Relaxed point defects in Ba5Au2O8 (I4/mmm)

Each is one defect in a periodic cell, named by the atoms that it adds and removes. Nearby atoms may have rearranged, and its site needn't be the most stable one. Unless it was free, the lattice is the bulk crystal's, which may come from another functional.

One O vacancy (Au8Ba20O31, charge +2), loosely relaxed in r2SCAN:
59
Lattice="8.6629 0 -7.0102 0 -8.6629 -7.0102 0 8.6629 -7.0102" pbc="T T T"
Ba 6.78 -1.903 -17.554
Ba 6.631 1.921 -17.436
O 4.375 2.019 -15.895
Au 4.346 -0.022 -15.772
Au 8.661 4.333 -15.817
Au 8.661 -4.344 -15.717
O 2.307 -0.006 -15.665
O 8.654 2.3 -15.721
O 8.658 6.372 -15.719
O 8.66 -2.314 -15.65
O 6.377 -0.023 -15.65
O 8.66 -6.378 -15.484
Ba 8.662 0.006 -14.097
Ba 2.505 2.371 -14.068
Ba 6.226 -2.414 -14.037
Ba 6.282 2.423 -13.976
Ba 6.236 6.221 -14.017
O 6.331 0.004 -12.383
O 2.235 0.085 -12.375
Au 4.298 0.028 -12.261
O 4.299 -2.013 -12.15
O 4.36 6.658 -12.152
O 4.323 -6.599 -12.142
O 6.666 -4.399 -12.146
O 2.034 -4.332 -12.136
O 4.338 2.065 -12.132
O 2.009 4.269 -12.14
O 6.627 4.334 -12.137
Ba 4.281 -4.289 -10.514
Ba 1.879 -1.903 -10.544
Ba 6.686 -1.906 -10.518
Ba 6.756 1.927 -10.513
Ba 4.38 4.369 -10.512
Ba 2.029 1.925 -10.427
O 2.034 -4.344 -8.855
O 6.623 -4.334 -8.891
O 4.325 -2.047 -8.887
O 4.291 2.017 -8.882
O 2.035 4.329 -8.88
O 6.627 4.316 -8.859
O 4.34 6.614 -8.88
Au 4.317 -0.023 -8.765
O 6.354 -0.007 -8.663
O 2.287 -0.021 -8.638
Ba 6.164 2.369 -7.061
Ba 2.435 -2.417 -7.028
Ba 2.378 2.418 -6.965
Ba 2.428 6.222 -7.001
O 0.014 -2.179 -5.411
O 2.326 0.016 -5.368
O 6.414 0.082 -5.375
O -0.001 2.286 -5.365
O 0 6.358 -5.426
Au 4.356 0.029 -5.254
Au -0.001 4.33 -5.259
Au 0.004 -4.224 -5.181
Ba 1.979 -1.903 -3.499
Ba 1.906 1.933 -3.496
Ba 0.002 -0.122 -0.214

One O vacancy (Au8Ba20O31, charge +1, atomic moments summing to 0.8 μB), relaxed in r2SCAN:
59
Lattice="8.6629 0 -7.0102 0 -8.6629 -7.0102 0 8.6629 -7.0102" pbc="T T T"
Ba 6.773 -1.896 -17.554
Ba 6.651 1.956 -17.455
O 4.372 2.027 -15.882
Au 4.35 -0.019 -15.776
Au 8.662 4.339 -15.795
Au 8.662 -4.349 -15.735
O 8.661 -2.314 -15.669
O 2.308 -0.014 -15.674
O 6.383 -0.015 -15.655
O 8.662 2.303 -15.696
O 8.662 6.384 -15.708
Ba 8.662 -0.004 -14.088
Ba 6.252 -2.432 -14.019
Ba 2.485 2.386 -14.046
Ba 6.287 2.41 -13.976
O 8.659 -2.143 -12.435
O 6.326 0.008 -12.374
O 2.223 0.088 -12.379
O 8.662 2.284 -12.361
Au 4.294 0.028 -12.265
O 4.293 -2.016 -12.157
O 4.364 6.649 -12.157
O 4.32 -6.599 -12.133
O 6.629 -4.396 -12.134
O 2.037 -4.327 -12.142
O 4.341 2.063 -12.131
O 2.037 4.272 -12.135
O 6.626 4.334 -12.143
Ba 4.289 -4.286 -10.524
Ba 1.889 -1.897 -10.543
Ba 6.707 -1.928 -10.538
Ba 6.743 1.925 -10.505
Ba 4.373 4.376 -10.523
Ba 2.011 1.957 -10.444
O 2.038 -4.347 -8.865
O 6.62 -4.332 -8.87
O 4.312 -2.048 -8.884
O 4.294 2.027 -8.871
O 2.041 4.335 -8.871
O 6.623 4.313 -8.866
O 4.347 6.614 -8.884
Au 4.313 -0.018 -8.765
O 6.354 -0.013 -8.662
O 2.279 -0.013 -8.645
O -0.001 -6.389 -8.502
Ba 2.408 -2.429 -7.01
Ba 6.232 -2.428 -7.012
Ba 2.376 2.41 -6.966
Ba 6.18 2.384 -7.035
Ba 2.428 6.234 -7.012
O 2.335 0.01 -5.365
O 6.435 0.086 -5.37
O 0.001 6.361 -5.422
Au 4.365 0.029 -5.256
Au 0 4.331 -5.257
Au 0.002 -4.341 -5.175
Ba 1.954 -1.929 -3.529
Ba 1.919 1.926 -3.495
Ba 0.001 -0.107 -0.219

One Au vacancy (Au7Ba20O32, charge -3), loosely relaxed in r2SCAN:
59
Lattice="8.6629 0 -7.0102 0 -8.6629 -7.0102 0 8.6629 -7.0102" pbc="T T T"
Ba 8.66 -0.041 -20.977
O 8.662 1.878 -19.379
Ba 6.804 2.03 -17.624
Ba 6.716 -1.876 -17.494
O 6.64 -4.333 -15.882
O 6.626 4.334 -15.867
Au 8.661 -4.33 -15.791
O 4.415 -2.038 -15.85
Au 4.331 0 -15.774
Au 8.662 4.334 -15.751
O 8.662 -6.366 -15.677
O 8.66 -2.294 -15.68
O 2.293 -0.086 -15.697
O 6.369 0.086 -15.699
O 8.658 2.312 -15.664
Ba 2.455 -2.386 -14.054
Ba 6.208 2.387 -14.054
Ba 6.353 -6.183 -13.922
Ba 6.352 -2.478 -13.925
O 8.661 -1.883 -12.372
O 2.309 -0.02 -12.375
O 6.352 0.023 -12.376
Au 4.33 0.002 -12.268
O 6.213 -4.329 -12.168
O 4.307 -2.02 -12.161
O 4.353 2.024 -12.164
O 2.448 4.331 -12.17
O 6.628 4.331 -12.178
O 4.352 6.644 -12.162
Ba 4.292 -4.331 -10.57
Ba 6.807 -2.026 -10.613
Ba 1.852 2.029 -10.614
Ba 4.369 4.334 -10.571
Ba 1.945 -1.876 -10.483
Ba 6.714 1.878 -10.483
O 2.02 -4.327 -8.871
O 2.035 4.333 -8.857
O 4.247 -6.625 -8.839
O 4.244 -2.039 -8.837
Au 4.33 -0.001 -8.763
O 4.416 2.037 -8.84
O 6.368 -0.084 -8.687
O 2.292 0.084 -8.686
O 0.002 6.356 -8.655
Ba 6.206 -2.386 -7.043
Ba -0.001 0.04 -6.957
Ba 2.455 2.389 -7.044
Ba 2.307 -6.184 -6.913
Ba 2.307 -2.477 -6.913
O 2.308 0.024 -5.366
O 6.35 -0.02 -5.366
Au 4.329 0.002 -5.258
O -0.001 2.295 -5.347
Au 0 4.33 -5.258
O 0 6.365 -5.35
O 4.306 2.024 -5.152
O 2.034 4.332 -5.168
Ba 1.856 -2.027 -3.603
Ba 1.946 1.877 -3.472

One interstitial O atom (Au8Ba20O33, charge -2), loosely relaxed in r2SCAN:
61
Lattice="8.6629 0 -7.0102 0 -8.6629 -7.0102 0 8.6629 -7.0102" pbc="T T T"
Ba 6.754 -1.908 -17.539
Ba 6.757 1.905 -17.539
O 4.351 2.04 -15.886
O 6.62 4.312 -15.883
Au 8.661 -4.303 -15.763
Au 4.357 -0.001 -15.764
Au 8.661 4.306 -15.763
O 8.659 -2.278 -15.705
O 6.381 -0.004 -15.706
O 2.341 0.001 -15.578
O 8.659 6.322 -15.577
Ba 6.284 -2.376 -14.053
Ba 6.285 2.376 -14.053
Ba 8.66 0.002 -13.428
O 8.661 -2.4 -12.461
O 6.26 0 -12.46
O 2.233 0.007 -12.377
O 8.659 6.43 -12.38
Au 4.264 0.004 -12.299
O 4.36 -6.618 -12.19
O 6.623 -4.361 -12.187
O 2.041 -4.3 -12.19
O 4.299 -2.038 -12.186
O 4.307 2.046 -12.187
O 6.62 4.355 -12.187
O 8.661 0.001 -10.708
Ba 4.33 -4.33 -10.55
Ba 4.331 4.332 -10.559
Ba 1.903 -1.903 -10.529
Ba 6.824 -1.836 -10.512
Ba 6.827 1.836 -10.51
Ba 1.907 1.91 -10.527
O 2.04 -4.309 -8.875
O 4.311 -2.042 -8.872
O 4.319 2.042 -8.877
O 2.04 4.32 -8.877
O 6.62 4.347 -8.876
O 4.344 6.619 -8.875
Au 4.305 0 -8.753
O 2.28 0.003 -8.694
O 0.001 2.282 -8.693
O -0.001 -6.319 -8.567
O 6.321 -0.001 -8.567
Ba 2.405 -6.256 -7.028
Ba 2.376 -2.376 -7.043
Ba 6.255 -2.405 -7.026
Ba 2.379 2.381 -7.045
Ba 6.259 2.406 -7.028
Ba 2.403 6.261 -7.028
O 2.4 0.005 -5.451
O 0.003 2.402 -5.451
O 0.004 -6.428 -5.366
O 6.428 -0.002 -5.368
Au 0.001 -4.397 -5.289
Au 4.396 0.002 -5.289
Au -0.001 4.398 -5.29
O 2.043 -4.354 -5.176
O 4.352 -2.039 -5.174
Ba 1.833 -1.834 -3.497
Ba 1.837 1.839 -3.501
Ba 0.001 0.001 -0.241

One interstitial O atom (Au8Ba20O33, charge -1, atomic moments summing to 0.8 μB), loosely relaxed in r2SCAN:
61
Lattice="8.6629 0 -7.0102 0 -8.6629 -7.0102 0 8.6629 -7.0102" pbc="T T T"
Ba 6.745 -1.915 -17.53
Ba 6.747 1.916 -17.53
Au 8.66 -4.312 -15.767
Au 4.347 -0.001 -15.767
Au 8.662 4.317 -15.767
O 8.66 -2.273 -15.679
O 6.386 -0.001 -15.675
O 8.661 2.279 -15.677
O 8.659 -6.337 -15.604
O 2.322 -0.002 -15.607
Ba 6.259 -2.401 -14.044
Ba 6.262 2.401 -14.045
Ba 8.661 0.001 -13.756
O 6.326 0.003 -12.456
O 2.266 0.005 -12.378
O 8.661 6.397 -12.379
Au 4.306 0.004 -12.293
Au 8.662 4.357 -12.294
O 6.623 -4.343 -12.175
O 4.32 -2.037 -12.173
O 4.324 2.046 -12.176
O 6.621 4.337 -12.174
O 8.661 0 -10.605
Ba 4.331 -4.33 -10.54
Ba 1.915 -1.914 -10.52
Ba 6.787 -1.874 -10.524
Ba 1.916 1.918 -10.518
Ba 6.788 1.875 -10.523
Ba 4.331 4.333 -10.545
O 4.338 -6.623 -8.884
O 2.039 -4.322 -8.882
O 6.621 -4.337 -8.88
O 4.325 -2.042 -8.88
O 4.331 2.041 -8.884
O 2.04 4.332 -8.883
O 6.62 4.336 -8.881
O 4.333 6.62 -8.881
Au 4.316 0 -8.757
O 2.277 0 -8.667
O 6.341 0.001 -8.595
O 0 6.342 -8.593
Ba 8.662 0.001 -7.153
Ba 2.404 -6.257 -7.021
Ba 2.399 -2.398 -7.035
Ba 6.257 -2.404 -7.018
Ba 2.402 2.404 -7.037
Ba 6.26 2.403 -7.021
Ba 2.402 6.262 -7.02
O 0 2.338 -5.451
O 0.003 -6.397 -5.367
O 0.001 -2.337 -5.449
O 2.335 0.003 -5.449
O 6.394 0.001 -5.369
Au 0.001 -4.356 -5.284
Au 4.354 0.002 -5.284
O 2.042 -4.337 -5.166
O 4.334 -2.039 -5.163
O 4.34 2.044 -5.167
O 2.04 4.343 -5.166
Ba 1.873 -1.873 -3.514
Ba 1.873 1.876 -3.513

One interstitial Ba atom (Au8Ba21O32, charge +2), loosely relaxed in r2SCAN:
61
Lattice="8.6629 0 -7.0102 0 -8.6629 -7.0102 0 8.6629 -7.0102" pbc="T T T"
Ba 6.709 -1.95 -17.548
Ba 6.71 1.952 -17.546
O 6.618 -4.313 -15.86
O 4.346 -2.044 -15.859
O 4.353 2.039 -15.865
O 6.622 4.31 -15.861
Au 8.659 -4.342 -15.789
Au 4.317 -0.002 -15.788
O 8.66 -2.311 -15.705
O 2.272 0.002 -15.718
O 6.347 -0.001 -15.702
O 8.659 6.391 -15.721
Ba 8.662 0.002 -14.694
Ba 6.253 -6.252 -13.979
Ba 2.407 -2.408 -13.979
Ba 6.273 -2.387 -13.977
Ba 2.414 2.417 -13.976
Ba 6.272 2.391 -13.979
Ba 6.247 6.249 -13.975
O 2.301 0.006 -12.393
O 8.66 6.361 -12.394
O 8.661 -2.294 -12.3
Au 4.327 0.004 -12.251
O 6.367 -0.001 -12.295
O 4.336 -6.617 -12.146
O 2.041 -4.325 -12.143
O 6.622 -4.338 -12.144
O 4.323 -2.038 -12.144
O 4.328 2.045 -12.141
O 2.041 4.33 -12.139
O 6.622 4.334 -12.139
O 4.332 6.625 -12.139
Ba 4.332 -4.33 -10.637
Ba 4.333 4.333 -10.597
Ba 1.951 -1.951 -10.535
Ba 1.952 1.955 -10.536
Ba 2.112 -6.549 -10.358
Ba 6.542 -2.12 -10.355
Ba 6.547 2.118 -10.365
Ba 2.116 6.548 -10.364
O 2.038 -4.307 -8.852
O 4.316 2.044 -8.851
O 4.309 -2.04 -8.849
Au 4.344 0.001 -8.779
Au 0 4.345 -8.779
O 2.042 4.317 -8.85
O 0 -6.387 -8.707
O 2.314 0.003 -8.693
O 6.39 -0.001 -8.709
O 0 2.315 -8.694
Ba 2.39 -2.389 -6.968
Ba 2.387 2.39 -6.967
O 0.004 -6.361 -5.381
O 6.359 -0.001 -5.385
O 2.294 0.004 -5.29
O 0 2.295 -5.29
Au 0.001 -4.334 -5.241
Au 4.333 0.004 -5.238
Au 0 4.335 -5.24
Ba 0.004 0.001 -4.32
Ba -0.001 0.002 -0.01

One interstitial Au atom (Au9Ba20O32, charge +1), loosely relaxed in r2SCAN:
61
Lattice="8.6629 0 -7.0102 0 -8.6629 -7.0102 0 8.6629 -7.0102" pbc="T T T"
Ba 6.701 -1.96 -17.575
Ba 6.694 1.972 -17.557
O 6.62 -4.328 -15.849
Au 8.66 -4.347 -15.768
O 4.333 -2.042 -15.847
Au 4.314 -0.001 -15.767
O 4.333 2.039 -15.849
O 6.623 4.332 -15.849
O 8.658 -2.324 -15.748
O 6.337 -0.003 -15.748
O 2.289 0.003 -15.611
O 8.659 6.376 -15.617
Ba 8.661 0 -14.801
Ba 6.248 -6.241 -13.967
Ba 2.413 -2.418 -13.967
Ba 6.281 -2.374 -13.965
Ba 2.416 2.424 -13.974
Ba 6.276 2.38 -13.958
Ba 6.245 6.24 -13.973
O 8.646 -6.337 -12.362
O 2.3 -0.015 -12.363
O 6.402 0.014 -12.357
O 8.651 2.232 -12.353
Au 8.659 -4.31 -12.219
Au 4.331 0 -12.226
O 4.316 -6.614 -12.12
O 2.044 -4.358 -12.117
O 6.619 -4.305 -12.116
O 4.343 -2.041 -12.119
O 4.336 2.041 -12.118
O 6.626 4.313 -12.115
O 2.036 4.35 -12.115
O 4.324 6.629 -12.118
Ba 1.96 1.965 -10.561
Ba 4.33 -4.328 -10.472
Ba 1.968 -1.969 -10.548
Ba 6.67 -1.985 -10.415
Ba 6.67 1.986 -10.414
Ba 4.331 4.333 -10.428
O 2.037 -4.327 -8.84
O 4.33 -2.039 -8.838
Au 4.349 0.002 -8.758
O 4.331 2.042 -8.837
O 2.04 4.331 -8.837
Au 0 4.351 -8.758
O 2.326 0.004 -8.736
O 0.002 2.328 -8.733
O 0.001 -6.372 -8.603
O 6.373 -0.003 -8.6
Ba 2.379 2.374 -6.955
Ba 2.383 -2.378 -6.949
O 6.36 0.021 -5.356
O 0.018 6.337 -5.356
O 0.012 -2.233 -5.347
O 2.26 -0.009 -5.344
Au 4.329 0.007 -5.214
Au 0.003 4.31 -5.208
Au 0 0.001 -4.869
Ba 1.993 -1.986 -3.404
Ba 1.991 1.985 -3.402
Ba 0.001 0 -0.116

One interstitial Au atom (Au9Ba20O32, charge +2, atomic moments summing to 0.9 μB), loosely relaxed in r2SCAN:
61
Lattice="8.6629 0 -7.0102 0 -8.6629 -7.0102 0 8.6629 -7.0102" pbc="T T T"
Ba 6.684 -1.979 -17.561
Ba 6.684 1.982 -17.552
Au 8.661 -4.356 -15.767
O 6.622 -4.338 -15.849
O 8.657 -2.338 -15.757
O 4.323 -2.04 -15.846
Au 4.306 0 -15.765
O 6.324 -0.004 -15.758
O 4.327 2.038 -15.849
O 6.625 4.337 -15.849
O 2.282 0.003 -15.605
O 8.659 6.382 -15.61
Ba 8.662 -0.001 -14.874
Ba 6.239 -6.231 -13.955
Ba 2.421 -2.429 -13.956
Ba 6.274 -2.38 -13.983
Ba 2.427 2.436 -13.96
Ba 6.273 2.384 -13.982
Ba 6.235 6.23 -13.959
O 8.656 -6.268 -12.355
O 2.368 -0.005 -12.357
O 6.481 0.002 -12.39
O 8.659 2.147 -12.38
Au 8.661 -4.265 -12.193
Au 4.376 0.001 -12.198
O 4.294 -6.621 -12.108
O 2.036 -4.38 -12.104
O 6.626 -4.282 -12.104
O 4.365 -2.035 -12.107
O 4.367 2.035 -12.107
O 6.631 4.282 -12.103
O 2.031 4.382 -12.104
O 4.293 6.634 -12.105
Au 8.662 0.001 -11.95
Ba 1.978 1.982 -10.55
Ba 4.331 -4.33 -10.462
Ba 1.978 -1.979 -10.542
Ba 6.661 -1.994 -10.39
Ba 6.66 1.996 -10.393
Ba 4.331 4.333 -10.415
O 2.036 -4.333 -8.839
O 4.337 -2.037 -8.837
Au 4.357 0.002 -8.755
O 4.34 2.041 -8.837
O 2.039 4.341 -8.839
Au 0 4.358 -8.757
O 2.339 0.004 -8.747
O 0.003 2.34 -8.744
O 0.001 -6.38 -8.598
O 6.38 -0.002 -8.594
Ba 2.388 -2.381 -6.971
Ba 2.386 2.381 -6.974
O 0.003 -2.146 -5.372
O 2.179 0.002 -5.378
O 6.292 0.01 -5.347
O 0.007 6.269 -5.346
Au 4.283 0.005 -5.186
Au 0.001 4.266 -5.182
Ba 2.001 -1.995 -3.383
Ba 2.001 1.997 -3.38
Ba 0.001 0.001 -0.195

O in place of one Ba atom (Au8Ba19O33, charge -2), loosely relaxed in r2SCAN:
60
Lattice="8.6629 0 -7.0102 0 -8.6629 -7.0102 0 8.6629 -7.0102" pbc="T T T"
Ba 6.742 -1.906 -17.481
Ba 6.743 1.909 -17.478
O 6.632 -4.285 -15.889
O 6.633 4.284 -15.889
O 2.319 0.001 -15.772
Au 4.33 0.001 -15.78
O 8.66 6.223 -15.784
O 6.363 0.001 -15.6
Ba 6.511 -6.436 -13.985
Ba 6.174 -2.433 -14.026
Ba 6.179 2.433 -14.021
Ba 6.511 6.44 -13.991
O 2.368 0.001 -12.263
O 6.421 0.001 -12.349
O 2.055 -4.293 -12.153
O 6.642 -4.348 -12.158
Au 4.381 0.001 -12.208
O 2.058 4.294 -12.153
O 6.64 4.344 -12.154
O 4.321 -6.617 -12.117
O 4.33 -2.041 -12.135
O 4.336 2.043 -12.134
O 4.321 6.621 -12.113
Ba 6.785 -2.043 -10.599
Ba 6.784 2.033 -10.587
Ba 4.315 -4.354 -10.479
Ba 1.953 -1.918 -10.477
Ba 1.954 1.92 -10.479
Ba 4.319 4.354 -10.485
O 6.385 -0.018 -9.006
O 4.291 -6.621 -8.852
O 2.054 -4.302 -8.878
O 2.055 4.312 -8.877
O 0.003 -6.216 -8.775
Au 0.014 -4.229 -8.793
O 4.376 -2.043 -8.83
O 4.388 2.038 -8.83
Au 0.015 4.234 -8.794
O 4.288 6.623 -8.849
Au 4.344 -0.002 -8.733
O 0.019 -2.185 -8.626
O 2.338 0.006 -8.589
O 0.026 2.188 -8.629
O 7.378 0.004 -7.931
Ba 2.076 -6.563 -7.01
Ba 2.471 -2.472 -6.986
Ba 0.01 -0.001 -6.981
Ba 2.471 2.475 -6.991
Ba 2.072 6.567 -7.01
O 0.031 -2.289 -5.407
O 2.235 -0.001 -5.378
O 0.023 2.288 -5.404
O 0.012 -6.333 -5.232
Au 0.023 -4.324 -5.233
Au 4.278 0.002 -5.196
O 6.269 0.003 -5.186
Au 0.02 4.323 -5.232
O 0.011 6.331 -5.233
Ba 1.918 -1.925 -3.526
Ba 1.917 1.924 -3.53

O in place of one Ba atom (Au8Ba19O33, charge -4), loosely relaxed in r2SCAN:
60
Lattice="8.6629 0 -7.0102 0 -8.6629 -7.0102 0 8.6629 -7.0102" pbc="T T T"
Ba 6.624 -2.033 -17.475
Ba 6.638 1.881 -17.541
O 8.598 -6.389 -15.791
Au 8.542 -4.377 -15.818
O 2.269 -0.058 -15.795
Au 4.281 -0.115 -15.819
Au 8.632 4.241 -15.818
O 8.576 6.254 -15.795
O 8.56 -2.333 -15.676
O 6.325 -0.098 -15.675
O 8.615 2.198 -15.673
Ba 6.065 -2.591 -14.032
Ba 8.587 -0.068 -14.033
Ba 6.088 2.434 -14.035
O 8.558 -2.337 -12.395
O 6.322 -0.097 -12.392
O 8.617 2.197 -12.39
O 8.599 -6.392 -12.272
O 2.267 -0.056 -12.271
O 8.577 6.253 -12.275
O 6.522 -4.447 -12.205
Au 8.539 -4.379 -12.247
O 4.211 -2.134 -12.201
Au 4.279 -0.117 -12.246
Au 8.638 4.24 -12.248
O 4.259 1.885 -12.12
O 6.635 4.259 -12.12
Ba 4.257 4.262 -11.199
Ba 6.627 -2.031 -10.591
Ba 1.871 -2.015 -10.532
Ba 1.887 1.897 -10.464
Ba 6.638 1.883 -10.524
Ba 4.258 -4.401 -9.881
O 4.26 -6.774 -8.939
O 1.883 -4.396 -8.938
O 6.629 -4.4 -8.938
O 4.253 -2.026 -8.939
O 4.3 1.994 -8.853
O 6.526 4.219 -8.85
O 1.986 4.309 -8.853
O 4.213 6.531 -8.852
O 6.245 -0.081 -8.785
Au 4.233 -0.023 -8.811
O 2.19 -0.039 -8.665
Ba 2.219 -6.441 -7.024
O 4.254 -4.4 -7.015
Ba 2.425 -2.567 -7.024
Ba 6.292 -2.363 -7.023
Ba 6.493 2.023 -7.022
Ba 2.446 2.457 -7.024
Ba 2.019 6.501 -7.024
O 2.189 -0.038 -5.381
O 6.244 -0.079 -5.262
Au 4.232 -0.019 -5.238
O 4.298 1.999 -5.193
O 1.992 4.308 -5.192
O 1.879 -4.399 -5.11
O 4.252 -2.021 -5.109
Ba 1.886 1.893 -3.578
Ba 1.873 -2.019 -3.515

O in place of one Ba atom (Au8Ba19O33, charge -3, atomic moments summing to 0.8 μB), loosely relaxed in r2SCAN:
60
Lattice="8.6629 0 -7.0102 0 -8.6629 -7.0102 0 8.6629 -7.0102" pbc="T T T"
Ba 6.648 -2.009 -17.491
Ba 6.659 1.86 -17.536
O 8.612 -6.38 -15.784
Au 8.574 -4.368 -15.829
Au 4.29 -0.083 -15.828
O 2.278 -0.045 -15.788
Au 8.601 4.233 -15.829
O 8.562 6.246 -15.79
O 8.578 -2.328 -15.672
O 6.33 -0.079 -15.67
O 8.596 2.194 -15.666
Ba 6.096 -2.563 -14.034
Ba 8.587 -0.069 -14.032
Ba 6.104 2.416 -14.031
O 8.577 -2.331 -12.4
O 6.328 -0.078 -12.398
O 8.597 2.191 -12.393
O 8.614 -6.383 -12.279
O 2.276 -0.043 -12.28
O 8.563 6.244 -12.283
O 6.538 -4.44 -12.195
Au 8.574 -4.37 -12.238
O 4.219 -2.118 -12.194
Au 4.288 -0.083 -12.239
Au 8.601 4.232 -12.237
O 4.266 1.94 -12.095
O 1.934 4.271 -12.097
O 6.578 4.254 -12.1
O 4.245 6.588 -12.097
Ba 4.256 4.263 -10.819
Ba 6.647 -2.009 -10.578
Ba 1.853 -1.998 -10.528
Ba 1.864 1.87 -10.478
Ba 6.657 1.863 -10.531
Ba 4.256 -4.4 -10.243
O 4.269 -6.723 -8.96
O 1.935 -4.389 -8.956
O 6.578 -4.409 -8.96
O 4.245 -2.078 -8.962
O 4.292 1.981 -8.863
O 6.539 4.226 -8.865
O 1.973 4.303 -8.863
O 4.221 6.544 -8.862
Au 4.223 -0.055 -8.819
O 6.236 -0.094 -8.778
O 2.184 -0.06 -8.659
Ba 2.203 -6.454 -7.022
O 4.256 -4.4 -7.019
Ba 2.408 -2.553 -7.022
Ba 6.309 -2.345 -7.026
Ba 6.495 2.023 -7.023
Ba 2.415 2.426 -7.024
Ba 2.017 6.502 -7.024
O 2.183 -0.057 -5.386
O 6.235 -0.093 -5.27
Au 4.223 -0.052 -5.228
O 4.292 1.983 -5.185
O 1.974 4.301 -5.182
Ba 1.865 1.873 -3.564
Ba 1.855 -1.999 -3.524

O in place of one Au atom (Au7Ba20O33, charge -1), loosely relaxed in r2SCAN:
60
Lattice="8.6629 0 -7.0102 0 -8.6629 -7.0102 0 8.6629 -7.0102" pbc="T T T"
Ba 6.757 -1.918 -17.522
Ba 6.64 1.898 -17.434
O 6.674 -4.365 -15.86
O 4.42 -2.08 -15.812
O 4.299 1.999 -15.839
Au 8.608 4.359 -15.756
O 2.302 -0.103 -15.676
Au 4.337 -0.055 -15.731
O 8.62 2.341 -15.671
O 6.379 -0.03 -15.608
O 8.63 6.398 -15.642
Ba 2.458 -2.431 -14.021
Ba 6.418 -2.447 -13.966
Ba 6.223 2.397 -13.981
Ba 2.386 2.47 -13.942
O 8.447 -6.28 -12.388
O 8.143 -4.793 -12.382
O 2.207 0.023 -12.375
O 6.287 0 -12.361
O 8.66 2.288 -12.354
O 8.659 6.363 -12.385
O 8.641 -1.811 -12.343
Au 4.279 -0.037 -12.257
Au 8.661 4.331 -12.258
O 2.518 4.322 -12.189
O 6.62 4.332 -12.153
O 4.361 -6.551 -12.142
O 6.692 -4.533 -12.087
O 2.03 -4.334 -12.13
O 4.34 -2.108 -12.141
O 4.319 1.971 -12.146
Ba 6.792 -1.936 -10.571
Ba 1.9 -1.86 -10.5
Ba 6.724 1.899 -10.52
Ba 1.882 2.095 -10.547
Ba 4.38 4.372 -10.542
Ba 4.259 -4.286 -10.39
O 2.07 -4.356 -8.879
O 4.311 2.059 -8.894
O 1.979 4.345 -8.852
Au 0.03 -4.376 -8.769
O 6.563 -4.32 -8.85
O 4.233 -2.019 -8.843
Au 4.28 0.019 -8.779
O 0.013 -2.343 -8.66
O 6.331 -0.023 -8.661
O 2.252 0.098 -8.704
O 0.01 -6.422 -8.64
Ba 6.238 2.342 -7.058
Ba 6.188 -2.382 -7.017
Ba 0.032 0.058 -6.968
Ba 2.423 2.43 -6.992
Ba 2.303 -2.473 -6.904
O 6.44 0.034 -5.352
O 2.377 0.052 -5.376
Au 4.388 0.061 -5.248
O 4.377 -1.951 -5.124
Ba 1.845 -2.032 -3.604
Ba 1.944 1.855 -3.476
Ba 0.036 -0.076 -0.103

O in place of one Au atom (Au7Ba20O33, charge -3), loosely relaxed in r2SCAN:
60
Lattice="8.6629 0 -7.0102 0 -8.6629 -7.0102 0 8.6629 -7.0102" pbc="T T T"
Ba 6.817 2.032 -17.679
Ba 6.757 -1.88 -17.521
O 4.438 -2.031 -15.86
Au 4.352 -0.002 -15.759
O 4.249 2.039 -15.805
Au 8.661 4.329 -15.751
O 2.318 -0.098 -15.659
O 6.391 0.078 -15.72
O 8.657 2.311 -15.66
O 8.658 6.347 -15.668
Ba 6.25 2.376 -14.056
Ba 6.39 -6.239 -13.969
Ba 2.524 -2.417 -14.006
Ba 6.398 -2.413 -13.982
Ba 0.048 -0.092 -13.978
Ba 2.282 2.458 -13.86
O 2.348 -0.002 -12.355
O 6.38 0.052 -12.407
O 7.224 -4.364 -12.279
O 5.725 -4.281 -12.288
Au 4.361 0.046 -12.27
O 0.05 1.737 -12.322
O 4.39 2.077 -12.171
O 6.675 4.327 -12.203
O 4.385 6.587 -12.172
O 2.081 -4.339 -12.1
O 4.343 -1.954 -12.148
O 2.393 4.327 -12.121
Ba 6.812 -2.057 -10.681
Ba 1.864 2.035 -10.564
Ba 4.401 4.332 -10.635
Ba 1.966 -1.837 -10.49
Ba 6.752 1.862 -10.503
Ba 4.236 -4.343 -10.185
O 6.617 -4.336 -8.901
O 4.437 2.024 -8.851
O 6.658 4.327 -8.89
Au 0.01 -4.338 -8.772
O 2.029 -4.337 -8.807
O 4.244 -2.049 -8.792
O 2.03 4.328 -8.808
O 0.015 -6.375 -8.664
O 0.018 -2.301 -8.673
O 6.386 -0.091 -8.706
Au 4.349 -0.006 -8.749
O 2.315 0.091 -8.65
Ba 6.248 -2.383 -7.051
Ba 0.058 0.084 -6.972
Ba 2.534 2.415 -6.992
Ba 2.275 -2.467 -6.852
O 6.386 -0.062 -5.393
O 0.05 -1.746 -5.312
O 2.353 0.005 -5.345
Au 4.367 -0.044 -5.257
O 0.05 2.293 -5.343
O 0.056 6.356 -5.344
Au 0.05 4.325 -5.242
O 4.365 1.961 -5.131
Ba 1.868 -2.034 -3.553
Ba 1.954 1.828 -3.477
